Relaxed surfaces of Cs2LaF5 (Cmcm)

Miller indices refer to the conventional cell with roughly a = 13.2 Å, b = 7.2 Å, c = 7.8 Å. A slab's termination, or an adsorbate's site, needn't be the most stable one. Unless it was free, the lattice is the bulk crystal's, which may come from another functional.

A (101) slab (16 Cs, 40 F and 8 La atoms), relaxed in r2SCAN:
64
Lattice="7.2647 0 0 0 14.9566 0 0 0 29.1639" pbc="T T F"
F 0.633 2.779 8.589
F 2.999 10.257 8.589
Cs 3.352 3.783 8.833
F 4.234 6.539 8.796
Cs 0.281 11.261 8.833
F 6.663 14.017 8.796
F 4.484 1.159 9.28
F 6.414 8.638 9.28
La 6.742 1.162 9.718
La 4.155 8.64 9.718
Cs 7.083 5.786 10.068
Cs 3.814 13.264 10.068
F 6.03 3.045 10.932
F 4.867 10.523 10.932
F 1.322 0.379 10.997
F 2.311 7.858 10.997
F 2.643 4.532 11.601
F 0.99 12.01 11.601
F 4.896 7.445 11.727
F 6.001 14.923 11.727
Cs 3.63 1.782 12.305
Cs 0.002 9.261 12.305
F 0.707 6.386 12.836
F 2.926 13.864 12.836
La 3.041 6.416 12.904
La 0.592 13.894 12.904
Cs 0.015 3.621 13.552
Cs 3.617 11.1 13.552
F 1.053 0.839 14.153
F 4.894 5.584 14.249
F 2.58 8.317 14.153
F 6.003 13.062 14.249
F 2.371 5.151 14.915
F 1.262 12.629 14.915
F 4.685 2.418 15.011
F 6.212 9.896 15.011
Cs 7.249 7.114 15.612
Cs 3.648 14.592 15.612
La 4.224 4.319 16.26
F 6.558 4.349 16.328
F 4.339 11.827 16.328
La 6.673 11.797 16.26
Cs 7.263 1.474 16.859
Cs 3.634 8.953 16.859
F 2.369 3.29 17.437
F 1.264 10.769 17.437
F 4.622 6.203 17.563
F 6.275 13.681 17.563
F 2.398 0.212 18.232
F 4.954 2.877 18.167
F 1.235 7.69 18.232
F 5.943 10.356 18.167
Cs 0.182 4.949 19.095
Cs 3.451 12.427 19.095
La 3.11 2.095 19.446
La 0.522 9.573 19.446
F 0.851 2.098 19.883
F 2.781 9.576 19.883
Cs 3.913 6.952 20.331
Cs 6.984 14.431 20.331
F 3.031 4.196 20.368
F 0.601 11.674 20.368
F 4.265 0.478 20.575
F 6.632 7.956 20.575
